Relaxed structures: Fm-3m Au(100) on C2/m BiS2(10-1)

6 cells of Au(100) on 1 of BiS2(10-1), with [001] along [010]; the film is strained by +3.1% and −2.1% in the plane and −0.7% along its normal. The learned potential PET-MAD placed the film on the substrate, for up to three pairs of terminations. DFT then relaxed up to 6 Å on each side of the interface, with the rest of the substrate held and the rest of the film rigid, and the same atoms of each slab alone.

The interface (Au36Bi16S32), relaxed in r2SCAN+rVV10:
84
Lattice="4.0233 0 0 0 12.7182 0 0 0 48" pbc="T T F"
S 4.004 5.043 7.146
Bi 0.012 1.277 7.325
S 4.008 11.675 7.897
Bi 1.976 6.071 8.527
S 4.017 8.27 8.51
S 2.025 1.565 9.128
S 2.011 3.389 10.038
S 0.005 9.079 10.416
Bi 2.012 11.151 10.485
S 0.001 5.838 11.079
S 0 0.152 11.553
Bi 4.022 3.402 12.079
Bi 2.012 7.021 12.648
S 2.012 10.306 13.04
S 2.012 4.579 13.588
Bi 0 11.963 14.008
S 2.012 1.344 14.14
S 0 7.094 14.666
S 0 8.923 15.595
S 2.012 1.956 16.121
Bi 0 4.054 16.252
S 2.012 11.439 16.673
S 2.012 5.711 17.221
Bi 2.012 8.997 17.613
Bi 0 12.555 18.312
S 0 3.122 18.704
S 0 10.113 19.252
Bi 2.012 4.78 19.672
S 0 6.878 19.804
S 2.012 12.629 20.33
S 2.012 1.739 21.259
S 0 7.49 21.785
Bi 2.012 9.588 21.916
S 0 4.255 22.337
S 0 11.246 22.885
Bi 0 1.813 23.276
Bi 2.003 5.318 23.938
S 2.011 8.692 24.372
S 1.993 2.9 24.913
Bi 0.057 10.355 25.381
S 2.069 12.44 25.533
S 4.023 5.345 25.94
S 3.863 7.267 26.616
S 2.358 0.243 27.536
Bi 0.579 2.238 27.958
S 1.805 9.84 28.117
Bi 1.826 7.351 28.52
S 2.308 4.198 28.725
Au 1.189 0.954 30.48
Au 1.158 9.844 30.461
Au 3.264 2.924 30.615
Au 3.193 11.787 30.553
Au 1.206 5.164 30.748
Au 3.588 7.44 30.741
Au 3.347 9.572 32.581
Au 1.29 11.657 32.64
Au 3.294 1.024 32.679
Au 1.292 3.108 32.715
Au 3.332 5.261 32.725
Au 1.447 7.433 32.702
Au 1.31 0.996 34.712
Au 3.327 3.14 34.726
Au 1.346 5.301 34.72
Au 3.392 7.441 34.716
Au 1.358 9.54 34.67
Au 3.33 11.622 34.696
Au 3.35 1.039 36.748
Au 1.339 3.159 36.748
Au 3.35 5.278 36.748
Au 1.339 7.398 36.748
Au 3.35 9.518 36.748
Au 1.339 11.637 36.748
Au 1.336 1.031 38.799
Au 3.348 3.151 38.799
Au 1.336 5.27 38.799
Au 3.348 7.39 38.799
Au 1.336 9.51 38.799
Au 3.348 11.629 38.799
Au 3.349 1.032 40.822
Au 1.337 3.152 40.822
Au 3.349 5.272 40.822
Au 1.337 7.391 40.822
Au 3.349 9.511 40.822
Au 1.337 11.631 40.822

The strained slab of Fm-3m Au(100) alone (Au36), relaxed in r2SCAN+rVV10:
36
Lattice="4.0233 0 0 0 12.7182 0 0 0 24" pbc="T T F"
Au 1.347 1.042 6.935
Au 3.359 3.162 6.935
Au 1.347 5.282 6.935
Au 3.359 7.402 6.935
Au 1.347 9.521 6.935
Au 3.359 11.641 6.935
Au 3.359 1.043 8.95
Au 1.347 3.162 8.95
Au 3.359 5.282 8.95
Au 1.347 7.402 8.95
Au 3.359 9.521 8.95
Au 1.347 11.641 8.95
Au 1.348 1.043 10.97
Au 3.359 3.163 10.97
Au 1.348 5.283 10.97
Au 3.359 7.402 10.97
Au 1.348 9.522 10.97
Au 3.359 11.642 10.97
Au 3.36 1.044 13.02
Au 1.348 3.164 13.02
Au 3.36 5.283 13.02
Au 1.348 7.403 13.02
Au 3.36 9.523 13.02
Au 1.348 11.642 13.02
Au 1.346 1.036 15.07
Au 3.358 3.156 15.07
Au 1.346 5.275 15.07
Au 3.358 7.395 15.07
Au 1.346 9.515 15.07
Au 3.358 11.634 15.07
Au 3.358 1.037 17.093
Au 1.347 3.157 17.093
Au 3.358 5.277 17.093
Au 1.347 7.397 17.093
Au 3.358 9.516 17.093
Au 1.347 11.636 17.093
